Relaxed structures: amorphous Ge32Se35Te33

A learned potential made each cell by melting and quenching, and DFT then relaxed it at 0 K.

A cell of the glass, with its volume free (Ge32Se35Te33), relaxed in r2SCAN+rVV10:
100
Lattice="14.869 0 0 0 14.869 0 0 0 14.869" pbc="T T T"
Ge 13.545 13.044 0.36
Te 13.863 0.772 0.468
Se 9.148 9.071 0.497
Ge 6.294 2.799 0.634
Ge 4.691 12.13 0.616
Te 12.145 4.739 0.665
Te 6.868 6.498 1.106
Te 3.075 0.083 1.214
Ge 9.643 2.366 1.243
Se 4.189 3.79 1.181
Te 14.126 6.495 1.204
Se 11.238 12.474 1.154
Se 0.272 11.968 1.714
Te 5.255 9.533 1.755
Se 1.132 5.031 2.182
Se 7.477 1.655 2.302
Se 11.13 0.699 2.38
Te 10.297 4.732 2.845
Se 1.635 8.816 3.04
Ge 1.163 14.046 2.958
Se 12.538 9.313 3.076
Se 7.254 12.952 3.206
Ge 6.8 10.706 3.546
Ge 12.522 11.761 3.455
Te 8.627 8.863 3.691
Ge 1.621 6.582 3.936
Te 3.279 12.433 3.868
Ge 14.508 9.012 4.335
Ge 5.44 14.184 4.438
Ge 11.494 1.334 4.604
Te 4.099 6.262 4.672
Te 12.086 3.866 4.784
Te 7.987 5.319 5.286
Te 10.247 11.568 5.268
Se 14.58 6.878 5.366
Te 13.38 14.689 5.579
Te 6.735 9.304 5.743
Te 2.665 2.023 5.806
Se 9.609 0.532 5.876
Se 14.465 10.85 5.892
Se 10.698 7.729 5.998
Te 6.546 3.164 6.184
Ge 4.124 4.183 6.27
Ge 3.517 12.294 6.484
Ge 11.155 13.682 6.515
Se 5.708 13.073 6.684
Se 3.299 9.983 7.019
Se 14.246 4.03 7.063
Ge 11.315 9.844 7.119
Ge 8.955 4.414 7.695
Ge 1.046 10.177 7.713
Ge 1.387 3.131 7.793
Te 1.811 13.753 7.815
Te 11.233 6.419 8.156
Se 11.766 2.147 8.304
Te 3.047 4.984 8.525
Se 0.351 8.079 8.55
Te 8.837 9.926 8.723
Se 11.274 13.214 8.861
Te 8.049 0.703 9.233
Se 7.382 5.848 9.178
Se 0.929 11.89 9.346
Se 0.526 1.653 9.539
Ge 13.38 3.594 9.502
Ge 9.124 7.372 9.456
Ge 10.614 0.541 9.566
Te 4.492 1.421 10.012
Se 12.547 9.838 10.174
Ge 1.347 7.964 10.709
Se 3.681 8.404 10.667
Ge 10.296 9.898 10.939
Te 9.764 4.257 11.052
Ge 2.233 1.462 11.261
Ge 8.045 2.266 11.296
Te 0.726 5.553 11.456
Te 12.899 6.218 11.655
Se 9.702 7.731 11.763
Ge 5.694 2.726 11.899
Te 4.781 5.13 12.144
Te 11.207 0.506 12.17
Se 1.904 14.222 12.238
Te 12.114 3.308 12.27
Se 0.836 9.62 12.312
Ge 13.437 10.154 12.339
Se 9.798 11.629 12.475
Te 13.679 12.679 12.694
Se 6.428 8.726 12.793
Ge 4.091 9.092 12.968
Se 1.885 2.795 13.197
Te 8.607 0.642 13.274
Se 3.44 11.29 13.492
Se 5.647 1.213 13.784
Ge 1.405 0.649 14.208
Se 12.41 9.066 14.154
Te 7.966 4.516 14.404
Se 6.988 12.319 14.377
Ge 10.68 10.649 14.476
Ge 4.69 5.721 14.719
Te 2.816 7.499 14.66
Ge 7.032 10.036 14.688

A cell of the glass, with its volume free (Ge32Se35Te33), relaxed in r2SCAN+rVV10:
100
Lattice="14.7589 0 0 0 14.7589 0 0 0 14.7589" pbc="T T T"
Ge 3.718 13.685 0.008
Ge 10.564 1.875 0.06
Te 11.961 5.186 0.222
Ge 3.808 8.407 0.197
Se 9.428 14.594 0.153
Se 6.109 14.139 0.376
Se 7.086 10.677 0.68
Se 7.756 6.755 0.818
Se 8.881 3.34 0.904
Se 0.558 14.178 0.936
Ge 13.958 6.447 1.321
Ge 12.957 14.243 1.369
Se 12.467 1.831 1.492
Se 0.097 10.317 1.651
Se 3.585 11.849 1.703
Te 1.24 5.054 1.866
Ge 6.834 8.671 1.896
Se 11.216 9.058 1.998
Ge 1.35 12.302 2.217
Ge 6.012 0.437 2.432
Se 4.565 8.183 2.435
Ge 7.899 2.046 2.645
Se 9.471 12.175 2.669
Se 3.96 1.556 2.887
Ge 12.68 7.593 3.224
Se 6.898 4.02 3.535
Se 12.549 13.165 3.456
Ge 9.859 10.064 3.684
Se 0.152 1.605 3.762
Se 11.129 5.848 3.923
Se 7.788 8.895 4.05
Se 9.544 1.073 4.052
Se 6.237 13.663 4.268
Ge 4.883 3.133 4.44
Ge 8.59 13.678 4.35
Te 1.7 8.372 4.563
Se 1.476 12.744 4.552
Ge 14.357 14.181 4.598
Te 3.313 5.214 4.751
Te 13.78 9.008 5.163
Se 14.58 5.148 5.509
Te 4.596 10.729 5.686
Ge 14.407 2.786 5.759
Se 10.814 10.01 5.825
Ge 12.243 5.062 5.919
Ge 9.776 7.554 6.148
Te 7.015 5.894 6.166
Se 12.106 2.715 6.396
Te 5.43 1.871 6.669
Te 9.397 13.072 6.746
Se 13.288 14.141 6.735
Ge 2.706 9.367 6.763
Ge 7.019 10.45 6.871
Se 1.386 2.014 7.24
Te 2.856 5.275 7.464
Se 11.558 6.556 7.647
Ge 6.772 3.832 7.737
Te 7.686 7.9 8.014
Te 0.786 10.714 8.058
Ge 0.243 0.155 8.16
Ge 8.619 0.367 8.214
Te 9.158 2.909 8.242
Te 3.884 7.629 8.376
Te 2.08 13.069 8.707
Te 5.686 11.267 9.067
Te 6.14 0.012 9.517
Se 9.439 10.111 9.495
Te 13.054 9.005 9.775
Se 13.673 0.82 10.038
Te 5.775 4.548 10.043
Se 10.031 14.274 9.966
Te 10.025 5.896 10.342
Te 1.355 4.309 10.567
Te 13.416 4.925 10.668
Te 12.838 11.583 10.684
Ge 10.698 8.451 10.768
Ge 7.57 10.756 10.809
Ge 6.024 2.214 11.131
Ge 0.646 1.889 11.267
Ge 8.104 14.326 11.331
Te 2.672 0.251 11.354
Te 6.48 8.56 11.909
Se 7.857 1.581 12.538
Se 11.058 2.502 12.553
Se 8.868 5.322 12.597
Te 4.457 12.046 12.63
Se 8.197 12.296 12.565
Te 1.527 11.226 12.726
Te 4.049 2.136 12.84
Ge 13.004 3.785 13.028
Te 10.544 8.998 13.288
Te 13.457 11.017 13.309
Te 3.932 6.351 13.439
Ge 8.454 7.471 13.442
Se 14.682 2.113 13.525
Te 14.717 7.634 13.811
Ge 1.478 5.244 13.854
Ge 5.394 10.006 13.911
Te 11.526 13.168 14.223
Ge 1.602 9.529 14.719

A cell of the glass, with its volume free (Ge32Se35Te33), relaxed in r2SCAN+rVV10:
100
Lattice="14.7411 0 0 0 14.7411 0 0 0 14.7411" pbc="T T T"
Te 2.181 2.188 0.161
Ge 9.14 0.416 0.327
Se 9.401 2.774 0.423
Te 11.035 9.938 0.733
Te 14.229 12.899 0.727
Ge 14.708 3.204 1.075
Se 4.058 12.479 1.128
Se 13.14 1.407 1.249
Te 5.994 5.208 1.274
Se 11.905 5.181 1.568
Ge 11.317 2.872 1.758
Ge 5.729 13.864 2.026
Se 10.328 14.085 2.098
Te 2.56 8.408 2.938
Ge 2.75 12.181 3.114
Se 7.212 12.333 3.084
Ge 11.747 10.022 3.235
Te 1.999 0.111 3.304
Se 9.36 6.299 3.339
Ge 0.748 10.418 3.323
Te 0.28 4.541 3.363
Ge 6.985 6.307 3.413
Te 13.404 8.067 3.372
Te 4.974 0.934 3.743
Se 6.268 8.553 3.828
Ge 8.649 14.056 3.815
Se 12.583 12.187 3.88
Se 7.657 1.435 3.954
Te 10.947 2.408 4.299
Te 3.38 4.585 4.464
Se 9.843 9.957 4.674
Se 4.357 11.949 4.956
Ge 13.093 3.766 5.081
Ge 2.607 7.059 5.118
Te 6.067 4.665 5.243
Ge 9.614 4.871 5.337
Ge 10.984 11.821 5.65
Se 0.733 10.525 5.838
Ge 1.563 14.333 5.815
Ge 13.37 7.859 6.049
Se 9.572 13.686 5.984
Se 11.968 5.62 6.157
Se 0.613 6.353 6.248
Ge 6.06 8.416 6.19
Ge 2.431 12.072 6.284
Te 13.7 14.654 6.342
Se 2.787 1.218 7.027
Se 3.851 7.913 6.972
Se 6.717 10.501 7.119
Te 13.887 2.499 7.24
Te 7.578 6.497 7.176
Te 12.179 11.078 7.798
Se 9.11 2.226 7.927
Se 6.212 14.119 7.914
Te 9.65 8.245 8.226
Se 5.558 3.25 8.379
Ge 3.89 14.438 8.477
Se 2.875 12.282 8.6
Ge 7.025 1.415 8.766
Ge 13.401 13.23 8.923
Te 2.22 4.53 9.19
Ge 7.724 9.87 9.211
Te 0.518 8.984 9.265
Se 11.221 14.25 9.396
Se 8.966 11.682 9.905
Te 12.431 5.747 10.132
Ge 4.045 2.946 10.16
Ge 9.209 2.945 10.23
Ge 10.017 6.637 10.335
Se 8.24 5.09 10.571
Se 6.401 8.467 10.614
Se 3.737 0.643 10.681
Te 13.015 8.46 10.731
Se 7.616 1.391 11.084
Te 2.419 8.224 11.15
Se 5.298 12.017 11.166
Ge 11.684 0.554 11.444
Te 0.715 4.219 11.442
Se 11.216 2.902 11.453
Ge 7.677 12.809 11.831
Te 14.256 0.747 11.871
Te 12.754 11.426 12.01
Se 9.906 8.187 12.173
Te 4.94 4.114 12.306
Ge 6.043 10.167 12.334
Te 2.236 12.464 12.298
Ge 14.559 13.138 12.885
Ge 0.475 6.93 13.025
Ge 2.227 9.991 13.082
Te 10.537 13.831 13.296
Ge 2.596 4.253 13.36
Se 7.942 10.887 13.479
Te 9.738 6.472 14.012
Te 6.924 6.888 14.115
Te 13.286 4.787 14.202
Te 4.453 9.141 14.171
Te 6.617 0.142 14.548
Ge 13.269 10.716 14.479
Se 2.211 6.157 14.67
Se 0.491 9.205 14.655

A cell of the glass, with its volume free (Ge32Se35Te33), relaxed in r2SCAN+rVV10:
100
Lattice="14.7518 0 0 0 14.7518 0 0 0 14.7518" pbc="T T T"
Se 2.119 13.233 0.118
Te 5.735 6.624 0.364
Te 13.106 9.165 0.829
Te 6.097 12.7 0.81
Te 7.261 8.851 0.859
Te 9.2 14.653 0.947
Se 11.629 5.017 1.079
Te 0.856 4.02 1.354
Te 9.618 6.768 1.395
Ge 0.768 6.561 1.588
Te 13.54 13.352 1.724
Ge 6.185 1.663 1.853
Se 7.43 3.718 1.918
Ge 11.05 13.491 2.416
Se 3.909 1.62 2.55
Te 5.726 10.36 2.613
Te 10.196 10.98 2.643
Te 2.745 7.707 2.839
Te 13.381 7.316 2.979
Ge 4.062 5.216 3.071
Se 1.036 10.635 3.174
Te 11.078 2.236 3.282
Se 7.021 0.265 3.59
Se 0.928 1.221 3.707
Ge 1.137 3.585 3.899
Ge 14.038 12.064 3.889
Ge 7.539 4.597 4.166
Se 5.975 6.363 4.175
Ge 4.755 0.308 4.397
Te 12.066 10.31 4.545
Te 3.439 12.784 4.488
Ge 0.735 8.59 4.6
Te 10.625 14.65 4.706
Se 13.976 4.638 4.942
Te 9.69 5.936 4.932
Te 7.378 11.745 5.036
Se 2.9 4.452 5.133
Ge 12.608 2.652 5.315
Ge 14.464 1.042 5.734
Se 7.736 2.853 5.823
Se 4.064 9.203 6.066
Ge 5.022 11.422 6.113
Te 14.277 13.272 6.21
Se 4.67 1.403 6.467
Ge 9.459 4.151 6.835
Se 8.076 13.66 6.789
Te 12.266 6.929 7.015
Te 10.426 10.883 7.013
Se 1.679 6.99 7.197
Ge 2.763 0.155 7.442
Se 11.479 2.967 7.375
Se 5.054 5.492 7.416
Se 0.914 1.921 7.544
Te 7.763 8.262 7.56
Ge 5.225 7.817 7.777
Se 14.267 10.373 7.818
Ge 14.495 5.476 7.892
Ge 12.183 9.273 8.024
Se 4.95 12.046 8.414
Ge 0.875 8.633 8.697
Ge 7.238 12.649 8.718
Ge 6.208 3.814 8.832
Te 8.785 4.622 9.33
Te 8.505 10.365 9.258
Se 4.043 0.787 9.796
Se 1.036 13.19 9.802
Te 8.744 1.452 9.949
Se 2.035 3.985 9.897
Ge 4.046 8.034 9.936
Te 2.476 10.041 10.115
Se 11.66 8.844 10.287
Te 14.588 6.945 10.427
Se 11.985 12.886 10.466
Ge 2.402 6.213 10.644
Te 8.21 13.495 10.991
Ge 3.718 2.858 11.131
Ge 2.829 13.978 11.162
Se 5.633 4.169 11.286
Ge 14.13 13.044 11.52
Se 5.714 8.364 11.585
Ge 11.9 10.796 11.644
Se 4.523 12.444 11.786
Se 12.094 3.206 12.091
Ge 10.01 1.998 12.177
Se 11.133 6.731 12.526
Se 14.074 10.916 12.636
Se 14.233 0.236 12.884
Se 2.702 6.217 13.093
Ge 1.842 0.125 13.195
Te 10.521 14.404 13.318
Se 8.779 3.589 13.438
Te 9.887 10.487 13.352
Ge 4.323 8.017 13.466
Te 2.837 2.471 13.556
Ge 10.916 4.621 13.603
Te 0.287 7.642 14.031
Ge 4.05 12.022 14.088
Te 6.423 0.686 14.195
Se 3.051 9.849 14.348
Ge 10.868 8.232 14.351

A cell of the glass, with its volume free (Ge32Se35Te33), relaxed in r2SCAN+rVV10:
100
Lattice="14.7834 0 0 0 14.7834 0 0 0 14.7834" pbc="T T T"
Te 5.064 8.433 0.347
Se 2.355 12.323 0.534
Ge 5.842 1.014 0.799
Te 10.975 3.879 0.83
Te 12.984 11.106 0.941
Se 3.476 1.606 0.955
Ge 9.382 5.863 1.179
Ge 12.369 13.626 1.316
Te 5.762 13.454 1.826
Se 7.352 2.462 1.932
Ge 0.422 12.172 1.885
Se 10.55 7.923 2.126
Se 13.955 7.013 2.192
Se 10.226 13.837 2.265
Se 2.919 6.569 2.43
Ge 10.347 11.35 2.466
Se 14.334 14.325 2.508
Te 7.495 10.539 2.552
Se 7.534 5.956 2.693
Ge 8.342 8.123 3.323
Se 0.575 10.435 3.483
Ge 0.888 6.171 3.605
Ge 12.171 7.029 3.75
Ge 6.517 2.258 4.131
Se 4.192 2.862 4.134
Te 0.53 3.688 4.289
Se 11.218 4.953 4.29
Ge 3.522 7.687 4.494
Se 4.347 9.908 4.494
Ge 2.285 11.004 5.006
Se 2.721 13.33 4.967
Te 10.28 11.966 5.052
Te 6.365 14.657 5.091
Se 8.055 3.63 5.301
Se 5.278 6.299 5.293
Se 11.987 1.671 5.404
Ge 12.999 3.834 5.517
Se 1.397 7.464 5.569
Te 12.653 8.739 5.607
Se 8.536 8.057 5.66
Se 13.694 12.965 6.072
Ge 10.226 9.668 6.192
Te 3.742 2.807 6.653
Ge 1.09 13.695 6.686
Ge 13.231 0.345 7.01
Te 9.504 0.037 7.149
Se 0.675 1.219 7.098
Ge 5.788 1.272 7.228
Te 1.316 10.177 7.325
Se 7.02 11.453 7.261
Ge 7.515 3.037 7.561
Ge 5.033 6.452 7.662
Te 12.574 4.498 7.991
Se 2.912 5.771 8.366
Te 13.711 7 8.403
Se 5.023 8.713 8.44
Ge 7.697 13.4 8.424
Se 10.205 9.535 8.53
Te 7.22 5.418 8.662
Te 1.922 12.421 8.808
Te 9.472 2.066 8.99
Se 5.748 14.625 9.088
Ge 7.996 10.422 9.231
Te 12.171 14.554 9.362
Ge 2.786 7.891 9.743
Te 5.063 3.324 10.436
Se 8.484 12.486 10.443
Ge 6.565 8.624 10.471
Te 1.238 3.551 10.623
Te 13.174 10.429 10.567
Te 14.588 14.58 10.711
Se 14.57 6.591 10.827
Se 10.635 7.243 10.916
Te 12.055 3.576 11.422
Ge 12.821 8.035 11.546
Te 4.915 10.632 11.461
Se 3.949 6.76 11.639
Ge 3.126 2.252 11.793
Ge 14.213 2.207 11.936
Se 8.581 4.143 11.946
Te 3.022 14.461 12.128
Te 0.432 11.27 12.35
Ge 6.477 3.269 12.595
Ge 3.746 8.734 12.886
Ge 10.173 8.032 13.103
Ge 10.26 2.971 13.201
Te 9.044 10.39 13.18
Se 6.561 0.973 13.284
Te 9.722 0.423 13.413
Te 1.228 9.016 13.666
Te 12.391 14.564 13.653
Se 12.404 7.889 13.921
Te 5.659 12.319 13.928
Ge 3.358 3.351 14.028
Se 8.371 6.895 14.137
Se 5.399 4.579 14.246
Ge 1.744 14.606 14.546
Te 14.496 2.542 14.57
Te 1.268 4.807 14.582
Ge 6.919 10.187 14.747

A cell of the glass, with its volume free (Ge32Se35Te33), relaxed in r2SCAN+rVV10:
100
Lattice="14.8602 0 0 0 14.8602 0 0 0 14.8602" pbc="T T T"
Se 12.659 8.263 0.045
Se 7.022 9.136 0.114
Se 12.281 4.396 0.165
Se 13.848 1.084 0.426
Te 2.628 14.7 0.465
Ge 8.292 0.978 0.787
Se 3.698 8.621 0.817
Ge 7.658 7.033 0.863
Ge 1.359 8.902 1.084
Ge 3.985 6.288 1.298
Ge 11.948 14.501 1.336
Ge 12.026 6.395 1.395
Te 1.2 3.701 1.512
Te 8.164 13.618 2.131
Ge 9.765 6.951 2.15
Ge 0.795 13.391 2.18
Te 8.837 2.979 2.396
Se 6.092 6.11 2.392
Se 2.354 5.55 2.873
Te 9.997 9.422 2.885
Te 6.459 10.848 3.182
Te 13.354 11.281 3.195
Te 13.43 6.443 3.579
Te 0.593 9.46 3.562
Te 2.618 11.982 3.63
Te 13.772 3.734 3.916
Te 0.165 0.39 4.043
Te 4.255 14.282 3.971
Se 9.394 5.885 4.239
Te 6.987 2.231 4.268
Ge 8.431 0.051 4.432
Se 3.793 8.014 4.64
Te 10.849 0.899 4.9
Ge 5.87 12.587 5.05
Ge 13.915 13.132 5.027
Ge 9.402 8.147 5.096
Ge 5.742 9.36 5.178
Se 2.176 2.889 5.758
Te 11.562 9.093 6.191
Se 7.698 13.542 6.218
Te 11.716 13.567 6.389
Se 7.514 8.419 6.511
Te 0.92 11.883 6.453
Te 12.981 3.285 6.58
Se 4.898 11.078 6.628
Te 0.614 6.535 6.677
Ge 3.127 7.192 6.781
Ge 2.206 14.388 6.775
Se 4.736 5.527 7.38
Ge 0.492 2.555 7.46
Ge 3.41 3.579 7.668
Se 5.134 2.012 8.134
Se 0.362 0.35 8.269
Se 2.978 8.849 8.503
Te 13.779 12.019 8.569
Te 3.678 13.022 8.743
Ge 0.765 7.998 8.84
Te 11.351 8.525 8.896
Se 1.646 3.745 9.223
Te 12.027 5.121 9.301
Ge 13.738 9.565 9.369
Te 6.28 9.714 9.446
Te 12.508 2.356 9.564
Se 7.947 5.993 9.747
Ge 4.437 0.348 9.755
Te 10.593 11.637 9.949
Se 6.655 14.725 10.559
Se 0.799 6.654 10.815
Ge 7.094 7.872 10.947
Te 10.458 14.23 10.96
Ge 8.149 11.092 11.059
Se 9.204 2.568 11.275
Se 5.363 3.448 11.26
Ge 9.163 4.974 11.509
Te 1.172 13.618 11.637
Se 11.417 5.695 11.701
Se 13.626 9.886 11.732
Te 2.915 0.857 11.872
Ge 7.012 1.809 11.874
Se 2.688 9.717 11.944
Se 9.086 8.885 11.96
Se 5.156 7.231 12.188
Te 13.164 1.93 12.26
Ge 0.611 8.491 12.3
Te 0.529 3.452 12.585
Ge 5.59 5.081 12.982
Ge 2.226 11.67 13.216
Ge 10.295 13.462 13.403
Se 8.288 12.201 13.802
Te 8.037 4.955 13.987
Se 6.437 1.264 14.17
Se 10.365 0.859 14.439
Ge 9.317 9.969 14.372
Se 3.795 4.598 14.457
Ge 0 7.434 14.515
Se 12.129 12.518 14.515
Se 3.995 12.672 14.488
Ge 14.85 13.872 14.514
Ge 14.572 4.929 14.566
Se 0.608 10.941 14.857
